Relaxed structures from a DFT study of an O vacancy in amorphous In-Ga-Zn oxide (In:Ga:Zn = 1:4:1)

They can include metastable forms and reference structures, such as a clean host or a free molecule. Learned potentials proposed many of the starting structures, and made any amorphous part.

A periodic cell (Ga48In12O101Zn12, charge +2), relaxed in HSE06:
173
Lattice="12.821 0 0 0 12.821 0 0 0 12.821" pbc="T T T"
O 8.337 12.761 0.007
O 5.985 4.94 0.112
O 10.881 1.625 0.194
Ga 4.467 1.287 0.315
O 11.928 11.477 0.263
O 10.578 8.987 0.438
In 3.716 11.232 0.452
Ga 12.685 1.676 0.618
O 6.256 1.89 0.568
O 8.732 3.807 0.607
O 1.428 4.917 0.641
O 2.832 7.478 0.634
In 4.556 6.368 0.698
O 10.524 6.16 0.83
O 0.312 7.862 0.786
Ga 6.898 3.593 0.944
Zn 7.754 7.294 1.015
O 3.409 2.77 1.285
O 7.798 9.242 1.3
O 1.67 10.395 1.324
Ga 7.416 0.601 1.409
Ga 11.478 7.564 1.527
O 3.811 0.123 1.639
O 0.788 0.386 1.558
Ga 1.805 8.62 1.729
Ga 9.498 9.704 1.742
Ga 9.472 5.023 1.839
O 5.936 7.484 1.837
Ga 0.21 11.484 1.779
Zn 10.081 2.177 1.953
O 12.793 2.92 2.039
O 4.527 10.113 2.098
Ga 0.581 4.664 2.263
Ga 6.182 9.292 2.261
Zn 2.43 1.087 2.522
O 8.334 1.729 2.52
O 6.569 12.396 2.636
O 6.564 3.852 2.748
O 8.307 6.184 2.68
O 4.188 5.568 2.752
O 12.434 6.175 2.768
O 9.449 11.219 2.762
O 10.384 3.886 2.904
O 10.588 8.569 2.89
O 11.121 0.918 3.03
Zn 3.545 3.702 3.033
Zn 6.207 5.739 3.01
O 1.89 8.058 3.479
O 12.204 11.169 3.451
Ga 12.555 1.896 3.578
O 1.742 4.368 3.618
Zn 5.24 0.614 3.744
Ga 7.798 11.517 3.698
Ga 3.917 10.462 3.844
Ga 7.552 2.725 3.854
O 6.851 9.939 3.881
O 3.7 1.93 4.01
Ga 10.504 12.388 4.095
O 1.219 0.987 4.166
In 3.443 6.852 4.226
Ga 11.318 9.668 4.178
O 2.13 10.924 4.182
Ga 12.183 6.691 4.483
O 4.359 8.75 4.526
Ga 10.448 4.075 4.751
O 10.51 6.011 4.822
In 8.479 6.451 4.834
O 6.277 6.557 4.761
O 4.614 11.876 4.778
O 8.788 12.567 4.823
O 6.502 1.665 4.853
O 12.059 3.003 4.991
O 8.581 3.748 5.011
O 12.368 8.409 4.998
Ga 0.852 12.177 5.05
In 1.413 9.313 5.235
Zn 1.156 4.322 5.423
In 6.248 8.764 5.549
O 10.402 10.438 5.539
O 11.706 0.129 5.584
Ga 2.883 1.538 5.64
O 8.291 8.311 5.672
O 2.747 5.811 5.909
O 0.093 5.974 6.128
O 0.318 10.84 6.239
O 1.934 0.122 6.447
Zn 5.778 2.442 6.442
Ga 11.582 1.838 6.513
O 2.283 3.117 6.474
Ga 6.003 5.842 6.469
O 5.104 4.29 6.582
Ga 4.893 12.022 6.584
O 9.778 1.844 6.74
O 10.493 4.252 6.667
O 2.448 8.359 6.723
In 8.342 0.375 6.795
O 4.381 1.068 6.775
O 7.793 5.575 6.771
O 5.115 10.023 6.942
Ga 8.816 3.457 7.027
In 9.684 9.01 7.029
Ga 11.371 11.459 6.952
O 6.68 12.073 6.96
O 5.39 7.408 7.149
Ga 11.319 5.766 7.199
Ga 3.417 4.465 7.273
Ga 1.542 6.818 7.284
O 7.345 2.349 7.62
Ga 4.068 8.601 7.583
O 10.033 6.994 7.742
O 12.618 2.547 7.804
O 9.713 11.986 7.822
O 11.282 9.909 8.118
Ga 1.281 12.418 8.078
O 12.285 12.668 8.179
Zn 1.683 2.555 8.384
O 2.483 5.676 8.419
Ga 8.591 5.976 8.403
O 0.386 7.792 8.439
O 8.217 9.646 8.356
In 6.371 10.822 8.643
O 4.449 11.859 8.712
Zn 4.269 1.05 8.794
O 3.605 3.283 8.797
O 8.7 4.188 8.829
O 12.057 5.272 8.77
Ga 0.08 9.537 8.879
O 1.484 10.762 8.871
O 2.241 0.791 9.217
O 3.74 8.829 9.347
Ga 7.242 3.01 9.437
Ga 12.047 3.561 9.359
Ga 9.251 11.266 9.494
Ga 11.514 0.511 9.716
O 7.683 6.866 9.701
O 7.594 12.056 9.763
O 5.672 1.842 9.897
O 10.961 2.218 9.949
Zn 12.371 6.768 9.915
Ga 7.991 8.654 9.94
O 0.993 3.552 9.962
Ga 2.034 5.045 10.102
In 3.205 10.828 10.057
O 6.124 4.398 10.18
O 6.359 9.418 10.248
Ga 4.531 3.331 10.425
O 10.399 12.204 10.611
O 9.319 9.719 10.679
Ga 4.846 8.581 10.831
O 12.497 9.855 10.772
O 0.094 0.266 10.895
O 8.062 2.168 10.863
O 1.173 6.432 10.95
O 10.919 7.412 10.953
Ga 1.871 0.974 11.088
O 10.731 4.597 11.186
In 6.883 0.442 11.254
Ga 6.668 5.826 11.252
O 3.331 4.562 11.387
Ga 10.884 9.169 11.464
O 3.53 1.975 11.581
In 9.795 2.873 11.615
O 5.273 7.024 11.601
Ga 0.272 11.409 11.63
O 2.158 11.919 11.665
Ga 10.007 6.093 11.842
O 3.898 9.838 11.762
O 8.206 6.442 12.182
O 5.147 12.573 12.204
O 1.115 2.244 12.274
Zn 10.239 12.532 12.538
Ga 2.462 3.452 12.671
Ga 1.361 6.607 12.712

A periodic cell (Ga48In12O101Zn12, charge +2), relaxed in r2SCAN:
173
Lattice="12.821 0 0 0 12.821 0 0 0 12.821" pbc="T T T"
Ga 2.427 3.481 0.014
O 10.872 1.664 0.206
Ga 4.477 1.289 0.275
O 6.178 5.049 0.309
O 11.858 11.542 0.307
O 0.273 7.829 0.384
In 3.609 11.251 0.42
O 10.509 9.091 0.528
O 6.25 1.929 0.579
In 4.461 6.187 0.579
Ga 12.667 1.642 0.708
O 8.736 3.804 0.708
O 2.824 7.429 0.732
O 1.494 4.911 0.866
O 10.348 6.428 0.952
Zn 7.532 7.283 1.02
Ga 6.926 3.574 1.079
O 1.679 10.466 1.105
O 7.704 9.246 1.217
Ga 7.405 0.559 1.283
O 3.511 2.756 1.321
Ga 11.581 7.793 1.534
O 0.736 0.294 1.587
O 3.768 0.182 1.664
Ga 1.479 8.688 1.663
Ga 9.504 5.094 1.839
Ga 9.374 9.757 1.785
Zn 10.01 2.256 1.935
Ga 0.115 11.303 1.863
O 5.675 7.653 1.984
O 0.096 2.952 2.14
O 4.495 10.259 2.098
Ga 6.153 9.49 2.176
Ga 0.454 4.779 2.404
O 12.543 9.307 2.389
Zn 2.289 1.184 2.463
O 8.276 1.663 2.484
O 12.403 6.424 2.603
O 6.559 12.391 2.558
O 4.302 5.462 2.672
O 8.152 6.17 2.681
O 9.41 11.361 2.665
O 6.426 3.66 2.945
O 10.372 3.953 2.936
O 11.044 1.023 3.027
Zn 4.217 3.573 3.003
O 10.164 8.582 3.098
Zn 4.988 0.574 3.229
Zn 6.297 5.641 3.203
O 2.097 8.144 3.362
In 3.997 7.398 3.459
O 12.188 11.427 3.642
Ga 12.464 1.96 3.651
Ga 7.835 11.642 3.682
O 6.947 10.011 3.806
Ga 3.794 10.664 3.773
O 3.713 1.995 3.975
Ga 7.534 2.435 3.96
Ga 11.58 9.561 4.049
O 2.009 10.97 4.097
Ga 10.546 12.404 4.057
O 1.2 1.123 4.17
O 0.853 4.947 4.213
In 9.082 7.215 4.269
Ga 12.527 6.483 4.494
O 4.5 12.104 4.608
O 5.812 6.821 4.745
O 4.273 9.121 4.674
Ga 10.34 4.107 4.809
O 10.671 6.015 4.777
O 8.835 12.622 4.866
O 6.372 1.406 4.957
O 12.554 8.276 5.025
Ga 0.812 12.232 4.988
O 11.845 2.9 5.113
O 8.621 3.326 5.119
In 1.588 9.242 5.233
In 6.271 8.92 5.449
O 10.584 10.261 5.501
O 11.676 0.105 5.62
Ga 2.882 1.694 5.624
O 8.239 8.292 5.735
Ga 5.452 12.817 5.939
Zn 0.601 4.014 5.962
O 4.929 4.244 6.121
Ga 5.915 5.81 6.303
O 0.5 10.923 6.349
O 1.9 0.298 6.397
Zn 5.825 2.644 6.482
O 2.393 3.296 6.521
O 0.011 6.007 6.457
Ga 11.586 1.662 6.686
O 10.37 4.332 6.707
O 7.613 5.468 6.722
O 2.409 8.055 6.744
O 6.714 11.826 6.728
O 4.416 1.248 6.841
In 8.4 0.268 6.946
Ga 11.46 11.368 6.886
Ga 8.835 3.355 7.114
In 9.707 9.046 7.06
O 9.843 1.75 7.195
O 5.444 9.145 7.29
Ga 3.609 4.657 7.427
Ga 11.187 5.806 7.36
O 4.625 6.355 7.515
O 7.313 2.244 7.634
O 12.748 2.797 7.59
Ga 1.194 6.934 7.594
O 9.753 11.77 7.731
O 9.888 7.024 7.803
Ga 4.017 8.091 7.754
Ga 1.289 12.374 7.96
O 12.284 0.056 8.109
O 11.346 9.917 8.154
Zn 1.845 2.518 8.298
O 2.174 5.564 8.287
Ga 8.396 5.966 8.298
O 8.244 9.606 8.427
In 6.274 10.666 8.538
Zn 4.338 0.778 8.822
O 8.614 4.186 8.854
O 0.328 7.856 8.867
O 1.431 10.815 8.941
O 4.504 11.697 8.933
O 3.634 3.666 9.033
O 11.91 5.272 8.953
O 2.292 0.794 9.149
Ga 0.029 9.615 9.102
Ga 12.209 3.536 9.291
O 3.644 8.64 9.449
Ga 7.258 2.956 9.479
Ga 9.231 11.196 9.456
O 7.572 12.092 9.481
Ga 11.522 0.517 9.745
O 7.556 6.85 9.665
O 5.658 1.793 9.861
O 11.071 2.28 9.934
O 1.114 3.345 9.961
Ga 7.989 8.621 10.023
Ga 2.217 4.845 10.063
In 3.148 10.71 10.097
Zn 12.371 6.635 10.232
O 6.367 9.419 10.341
O 6.196 4.292 10.382
Ga 4.604 3.265 10.579
O 10.309 12.268 10.553
O 8.131 2.063 10.834
O 9.289 9.756 10.755
O 0.091 0.292 10.928
Ga 4.852 8.553 10.881
O 12.468 9.981 10.916
Ga 1.841 1.066 11.026
O 1.253 6.127 10.978
O 10.879 7.498 11.012
In 6.899 0.315 11.133
Ga 6.721 5.855 11.226
O 10.719 4.696 11.454
O 3.545 1.948 11.561
In 9.83 2.913 11.572
O 3.421 4.557 11.616
O 5.27 6.962 11.605
Ga 10.87 9.249 11.57
O 2.205 12.01 11.653
O 3.874 9.78 11.815
Ga 0.347 11.485 11.805
Ga 9.961 6.23 11.958
O 8.152 6.636 12.152
O 5.229 12.559 12.293
O 1.145 2.234 12.39
Zn 10.244 12.535 12.528
Ga 1.431 6.517 12.721
O 8.324 12.682 12.734

A periodic cell (Ga48In12O101Zn12, charge +2), relaxed in HSE06:
173
Lattice="12.821 0 0 0 12.821 0 0 0 12.821" pbc="T T T"
Ga 2.425 3.482 0.004
O 10.875 1.675 0.205
Ga 4.476 1.286 0.266
O 6.133 5.035 0.303
O 11.877 11.548 0.302
O 0.297 7.826 0.401
In 3.614 11.243 0.42
O 10.516 9.099 0.518
O 6.236 1.934 0.607
In 4.506 6.262 0.63
Ga 12.67 1.654 0.705
O 8.717 3.809 0.724
O 2.832 7.424 0.738
O 1.489 4.907 0.859
O 10.335 6.44 0.96
Zn 7.573 7.301 1.027
Ga 6.911 3.583 1.079
O 7.711 9.251 1.236
O 1.706 10.467 1.153
Ga 7.403 0.574 1.288
O 3.496 2.752 1.313
Ga 11.593 7.796 1.524
O 3.762 0.178 1.645
O 0.725 0.309 1.596
Ga 1.486 8.688 1.684
Ga 9.497 5.095 1.837
Ga 9.388 9.759 1.78
Zn 10.006 2.262 1.94
Ga 0.128 11.309 1.854
O 5.683 7.657 2.011
O 0.09 2.957 2.141
O 4.515 10.276 2.103
Ga 6.16 9.491 2.197
Ga 0.452 4.782 2.397
O 12.545 9.308 2.386
Zn 2.29 1.187 2.459
O 8.274 1.669 2.494
O 12.399 6.421 2.597
O 6.577 12.394 2.559
O 4.305 5.476 2.698
O 8.16 6.178 2.69
O 9.422 11.355 2.663
O 6.419 3.669 2.945
O 10.366 3.961 2.934
O 11.043 1.025 3.03
Zn 4.218 3.568 2.986
O 10.171 8.59 3.092
Zn 4.975 0.542 3.212
Zn 6.307 5.645 3.224
O 2.123 8.153 3.377
In 4.003 7.383 3.504
Ga 12.468 1.952 3.645
O 12.198 11.423 3.638
Ga 7.848 11.636 3.671
O 6.96 10.011 3.821
Ga 3.807 10.644 3.785
O 3.708 1.982 3.972
Ga 7.528 2.45 3.957
Ga 11.582 9.566 4.044
O 2.034 10.958 4.144
Ga 10.557 12.404 4.051
O 1.194 1.113 4.174
O 0.845 4.957 4.205
In 9.109 7.223 4.252
Ga 12.521 6.481 4.486
O 4.535 12.081 4.604
O 4.319 9.106 4.663
Ga 10.333 4.106 4.804
O 10.672 6.013 4.769
O 5.82 6.807 4.772
O 8.848 12.599 4.862
O 6.383 1.419 4.964
O 12.558 8.274 5.004
Ga 0.819 12.228 4.998
O 11.844 2.901 5.1
O 8.608 3.349 5.111
In 1.57 9.243 5.243
In 6.297 8.899 5.451
O 10.589 10.246 5.507
O 11.672 0.103 5.619
Ga 2.882 1.69 5.623
O 8.259 8.275 5.718
Ga 5.463 0.01 5.925
Zn 0.6 4.015 5.951
O 4.925 4.245 6.147
Ga 5.912 5.802 6.331
O 0.49 10.919 6.347
O 1.898 0.295 6.401
Zn 5.821 2.639 6.495
O 2.384 3.291 6.51
O 0.008 6.015 6.46
Ga 11.576 1.669 6.664
O 10.361 4.339 6.697
O 2.405 8.066 6.744
O 4.412 1.24 6.831
O 7.596 5.45 6.769
O 6.718 11.875 6.76
In 8.418 0.273 6.919
Ga 11.454 11.367 6.886
Ga 8.82 3.373 7.112
In 9.708 9.036 7.059
O 9.831 1.764 7.155
O 5.45 9.16 7.274
Ga 3.601 4.656 7.43
Ga 11.185 5.803 7.358
O 4.609 6.366 7.511
O 7.316 2.261 7.645
O 12.734 2.788 7.581
Ga 1.197 6.936 7.592
Ga 4.024 8.106 7.745
O 9.755 11.793 7.745
O 9.885 7.019 7.797
Ga 1.283 12.379 7.966
O 12.282 0.046 8.107
O 11.339 9.914 8.143
Zn 1.838 2.521 8.298
O 2.17 5.564 8.287
Ga 8.404 5.96 8.322
O 8.239 9.615 8.399
In 6.27 10.681 8.533
Zn 4.339 0.77 8.819
O 8.624 4.182 8.867
O 0.325 7.86 8.856
O 1.425 10.815 8.941
O 4.498 11.689 8.942
O 3.622 3.646 9.01
O 11.887 5.264 8.953
O 2.286 0.793 9.149
Ga 0.02 9.617 9.091
Ga 12.195 3.529 9.275
O 3.651 8.647 9.441
Ga 7.254 2.96 9.485
Ga 9.225 11.206 9.458
O 7.561 12.066 9.521
Ga 11.519 0.514 9.735
O 7.574 6.852 9.685
O 5.657 1.795 9.862
O 11.063 2.272 9.925
O 1.092 3.355 9.944
Ga 7.978 8.632 9.986
Ga 2.195 4.843 10.06
In 3.142 10.704 10.09
Zn 12.37 6.632 10.22
O 6.359 9.414 10.31
O 6.183 4.295 10.376
Ga 4.588 3.261 10.561
O 10.315 12.267 10.554
O 9.291 9.741 10.725
O 8.12 2.072 10.847
O 0.094 0.292 10.91
Ga 4.853 8.559 10.873
O 12.449 9.977 10.903
Ga 1.849 1.047 11.03
O 1.25 6.132 10.982
O 10.878 7.478 11.027
In 6.902 0.317 11.141
Ga 6.703 5.849 11.238
O 10.704 4.678 11.481
O 3.547 1.926 11.554
In 9.83 2.901 11.562
O 3.392 4.525 11.573
O 5.276 6.981 11.622
Ga 10.858 9.232 11.555
O 2.188 11.988 11.65
O 3.882 9.794 11.802
Ga 0.326 11.486 11.774
Ga 9.954 6.216 11.967
O 8.144 6.583 12.176
O 5.242 12.563 12.297
O 1.149 2.226 12.382
Zn 10.249 12.549 12.526
Ga 1.448 6.516 12.721
O 8.325 12.705 12.74

A periodic cell (Ga48In12O101Zn12, charge +2), relaxed in r2SCAN:
173
Lattice="12.821 0 0 0 12.821 0 0 0 12.821" pbc="T T T"
O 5.946 4.918 0.092
O 10.902 1.675 0.198
O 11.95 11.614 0.232
Ga 4.477 1.275 0.279
O 6.271 1.891 0.534
O 10.623 9.181 0.452
In 3.676 11.252 0.463
O 2.815 7.494 0.595
Ga 12.699 1.68 0.672
O 8.698 3.873 0.673
In 4.522 6.356 0.689
O 0.276 7.949 0.723
O 1.441 4.929 0.78
Ga 6.881 3.603 0.94
O 10.079 6.498 0.883
Zn 7.809 7.297 1.012
O 3.481 2.759 1.28
O 7.785 9.247 1.275
O 1.671 10.415 1.295
Ga 7.432 0.596 1.381
Ga 11.408 7.666 1.494
O 0.818 0.393 1.611
O 3.84 0.145 1.667
Ga 1.802 8.631 1.699
Ga 9.462 9.78 1.744
O 5.951 7.471 1.825
Ga 0.206 11.483 1.769
Ga 9.488 5.07 1.898
Zn 10.078 2.196 1.955
O 0.137 2.894 2.132
O 4.504 10.098 2.081
Ga 6.175 9.299 2.228
Ga 0.395 4.723 2.31
Zn 2.445 1.172 2.501
O 8.318 1.766 2.487
O 12.173 6.261 2.51
O 6.552 12.415 2.608
O 4.153 5.5 2.706
O 9.36 11.334 2.686
O 6.37 3.773 2.782
O 8.225 6.081 2.847
Zn 4.254 3.563 2.915
O 10.478 3.907 2.874
O 10.452 8.601 2.892
O 11.13 0.884 2.964
Zn 6.225 5.781 3.037
O 1.952 7.986 3.414
O 12.124 11.094 3.379
Ga 12.552 1.82 3.607
Zn 5.202 0.598 3.669
Ga 7.758 11.556 3.719
Ga 3.879 10.513 3.805
Ga 7.529 2.672 3.872
O 6.787 9.982 3.864
O 3.729 1.985 3.963
Ga 10.511 12.307 4.006
O 0.849 4.982 4.073
O 2.065 10.927 4.097
O 1.276 1.008 4.21
In 3.567 6.837 4.248
Ga 11.382 9.525 4.173
Ga 12.474 6.452 4.385
O 4.213 8.869 4.622
O 5.899 6.663 4.723
O 6.457 1.616 4.843
Ga 10.463 4.049 4.764
O 10.664 5.974 4.819
O 4.53 11.938 4.751
O 8.816 12.572 4.827
In 8.652 6.559 4.867
O 12.48 8.246 4.879
O 11.95 2.838 5.037
O 8.639 3.579 5.028
Ga 0.904 12.148 5.058
In 1.486 9.24 5.174
O 11.725 0.041 5.505
In 6.167 8.819 5.547
O 10.444 10.359 5.49
Ga 2.881 1.564 5.597
O 8.227 8.392 5.624
Zn 0.68 4.043 5.804
O 2.905 5.957 6.014
O 0.346 10.79 6.216
Zn 5.787 2.457 6.435
O 2.312 3.156 6.415
Ga 5.919 5.913 6.427
O 0.109 5.971 6.378
O 1.95 0.122 6.458
Ga 11.626 1.635 6.606
O 5.142 4.293 6.605
O 7.74 5.664 6.609
Ga 4.863 12.047 6.56
O 4.373 1.096 6.748
O 10.466 4.284 6.681
In 8.336 0.342 6.814
O 2.351 8.447 6.854
Ga 11.408 11.392 6.883
O 6.667 12.03 6.891
O 9.852 1.755 6.971
In 9.624 9.089 7.025
O 5.039 10.076 6.956
Ga 8.881 3.373 7.06
Ga 3.416 4.528 7.221
Ga 11.267 5.84 7.221
O 5.425 7.482 7.231
Ga 1.532 6.835 7.353
O 7.358 2.304 7.606
O 12.721 2.763 7.596
Ga 4.026 8.619 7.596
O 9.934 7.056 7.655
O 9.711 11.858 7.744
O 12.238 0.069 8.041
O 11.317 9.913 8.113
Ga 1.258 12.474 8.088
Ga 8.49 6.021 8.288
Zn 1.764 2.587 8.358
O 8.146 9.641 8.361
O 2.473 5.665 8.471
O 0.393 7.768 8.591
In 6.326 10.831 8.643
O 4.445 11.925 8.73
Zn 4.278 1.1 8.765
O 3.632 3.282 8.768
O 8.615 4.243 8.771
O 11.757 5.307 8.9
Ga 0.094 9.522 8.915
O 1.41 10.851 8.931
O 2.239 0.835 9.201
Ga 12.093 3.582 9.23
Ga 7.215 3.032 9.416
O 3.708 8.894 9.361
Ga 9.232 11.268 9.466
O 7.589 6.881 9.614
Ga 11.474 0.566 9.69
O 7.596 12.128 9.674
O 5.682 1.853 9.898
O 10.976 2.301 9.885
O 0.993 3.542 9.923
Zn 12.306 6.754 10.01
Ga 7.943 8.649 9.953
O 6.069 4.41 10.143
Ga 2.016 5.051 10.143
In 3.194 10.894 10.068
O 6.334 9.461 10.308
Ga 4.501 3.336 10.432
O 10.369 12.255 10.571
O 9.279 9.753 10.667
O 0.094 0.305 10.8
O 8.083 2.223 10.846
Ga 4.801 8.611 10.847
O 12.472 9.899 10.785
O 1.087 6.358 11.025
O 10.838 7.465 10.988
Ga 1.856 1.042 11.072
In 6.889 0.471 11.221
Ga 6.577 5.85 11.189
O 3.305 4.57 11.431
O 10.771 4.679 11.485
Ga 10.854 9.232 11.465
O 3.523 1.985 11.563
In 9.816 2.931 11.61
O 5.168 7.01 11.561
Ga 0.275 11.462 11.595
O 2.145 11.995 11.681
O 3.838 9.857 11.779
Ga 9.87 6.167 11.854
O 8.063 6.541 12.083
O 5.147 12.565 12.179
O 1.11 2.277 12.31
Zn 10.253 12.564 12.53
Ga 2.45 3.492 12.75
Ga 1.308 6.6 12.777
O 8.356 12.784 12.787

A periodic cell (Ga48In12O101Zn12, charge +2), relaxed in HSE06:
173
Lattice="12.821 0 0 0 12.821 0 0 0 12.821" pbc="T T T"
O 5.938 4.943 0.116
O 10.9 1.686 0.2
O 11.96 11.614 0.227
Ga 4.477 1.272 0.27
O 10.622 9.184 0.442
In 3.694 11.245 0.449
O 6.256 1.912 0.553
O 2.814 7.489 0.596
Ga 12.696 1.69 0.672
O 8.682 3.886 0.69
In 4.534 6.388 0.708
O 0.28 7.933 0.735
O 1.433 4.923 0.778
O 10.049 6.514 0.896
Ga 6.869 3.619 0.952
Zn 7.814 7.315 0.997
O 3.474 2.761 1.274
O 7.795 9.26 1.281
O 1.671 10.412 1.302
Ga 7.417 0.617 1.382
Ga 11.404 7.666 1.488
O 3.805 0.137 1.62
O 0.79 0.405 1.63
Ga 1.801 8.629 1.699
Ga 9.473 9.783 1.743
O 5.966 7.486 1.824
Ga 0.209 11.486 1.763
Ga 9.472 5.078 1.911
Zn 10.07 2.206 1.962
O 0.118 2.9 2.133
O 4.523 10.117 2.081
Ga 6.186 9.309 2.233
Ga 0.383 4.725 2.304
Zn 2.448 1.164 2.501
O 8.307 1.779 2.492
O 12.155 6.254 2.501
O 6.558 12.436 2.621
O 4.153 5.52 2.709
O 9.367 11.329 2.689
O 6.366 3.784 2.792
Zn 4.249 3.571 2.903
O 10.463 3.916 2.881
O 8.226 6.08 2.881
O 10.472 8.617 2.881
O 11.116 0.894 2.978
Zn 6.227 5.793 3.045
O 1.984 8.004 3.413
O 12.124 11.098 3.372
Ga 12.552 1.812 3.602
Zn 5.222 0.607 3.719
Ga 7.766 11.556 3.706
Ga 3.89 10.511 3.807
Ga 7.53 2.688 3.875
O 6.797 9.985 3.865
O 3.723 1.979 3.965
Ga 10.513 12.31 4.007
O 0.827 4.992 4.064
O 2.082 10.922 4.117
O 1.269 1.001 4.213
Ga 11.391 9.535 4.171
In 3.577 6.846 4.258
Ga 12.455 6.451 4.376
O 4.236 8.872 4.618
O 5.874 6.665 4.728
Ga 10.461 4.045 4.766
O 10.659 5.969 4.822
O 12.496 8.247 4.843
O 4.542 11.929 4.761
O 8.818 12.552 4.832
O 6.463 1.645 4.857
In 8.662 6.563 4.881
O 11.952 2.835 5.033
O 8.644 3.572 5.039
Ga 0.914 12.144 5.062
In 1.486 9.238 5.167
O 11.72 0.036 5.509
In 6.172 8.816 5.544
O 10.448 10.341 5.496
Ga 2.881 1.563 5.603
O 8.224 8.388 5.624
Zn 0.685 4.05 5.789
O 2.902 5.955 6.005
O 0.34 10.783 6.193
O 2.31 3.157 6.413
Ga 5.913 5.92 6.425
O 0.103 5.976 6.383
O 1.942 0.126 6.463
Zn 5.791 2.46 6.46
Ga 11.625 1.633 6.594
O 5.141 4.303 6.623
O 7.731 5.681 6.599
Ga 4.873 12.045 6.565
O 10.466 4.281 6.679
In 8.351 0.331 6.809
O 4.37 1.089 6.75
O 2.358 8.441 6.834
Ga 11.408 11.386 6.878
O 6.665 12.062 6.927
O 9.854 1.747 6.964
In 9.62 9.087 7.024
O 5.059 10.08 6.955
Ga 8.886 3.36 7.062
Ga 3.413 4.53 7.216
Ga 11.266 5.831 7.227
O 5.419 7.489 7.22
Ga 1.533 6.836 7.349
O 7.369 2.295 7.617
O 12.715 2.743 7.598
O 9.929 7.05 7.633
Ga 4.03 8.631 7.584
O 9.714 11.856 7.751
O 12.237 0.053 8.045
O 11.32 9.902 8.095
Ga 1.253 12.477 8.093
Ga 8.485 6.02 8.276
O 8.141 9.645 8.343
Zn 1.766 2.589 8.361
O 2.467 5.66 8.462
O 0.401 7.769 8.595
In 6.33 10.839 8.648
O 4.439 11.906 8.737
Zn 4.277 1.081 8.773
O 3.631 3.284 8.766
O 8.601 4.245 8.753
O 11.738 5.297 8.908
Ga 0.087 9.52 8.91
O 1.407 10.845 8.918
O 2.234 0.833 9.202
Ga 12.094 3.573 9.218
Ga 7.218 3.028 9.42
O 3.71 8.89 9.35
Ga 9.235 11.268 9.47
O 7.6 6.882 9.605
Ga 11.478 0.563 9.687
O 7.597 12.102 9.703
O 5.686 1.849 9.897
O 10.984 2.297 9.892
O 0.987 3.55 9.912
Ga 7.939 8.649 9.924
Zn 12.315 6.742 10.012
Ga 2.021 5.046 10.136
In 3.182 10.874 10.053
O 6.074 4.395 10.17
O 6.333 9.451 10.284
Ga 4.499 3.323 10.425
O 9.291 9.732 10.634
O 10.369 12.258 10.569
O 0.098 0.295 10.792
O 8.089 2.22 10.846
Ga 4.804 8.611 10.832
O 12.463 9.9 10.776
O 1.097 6.345 11.029
O 10.852 7.449 11.009
Ga 1.861 1.024 11.075
In 6.903 0.469 11.223
Ga 6.563 5.845 11.205
O 3.297 4.542 11.418
O 10.746 4.672 11.515
Ga 10.852 9.219 11.457
O 3.526 1.964 11.557
In 9.817 2.925 11.606
O 5.166 7.019 11.567
Ga 0.27 11.458 11.587
O 2.142 11.976 11.661
O 3.856 9.87 11.76
Ga 9.861 6.166 11.866
O 8.056 6.533 12.076
O 5.184 12.57 12.196
O 1.116 2.262 12.309
Zn 10.253 12.578 12.526
Ga 2.445 3.487 12.746
Ga 1.313 6.593 12.777
O 8.352 12.806 12.799
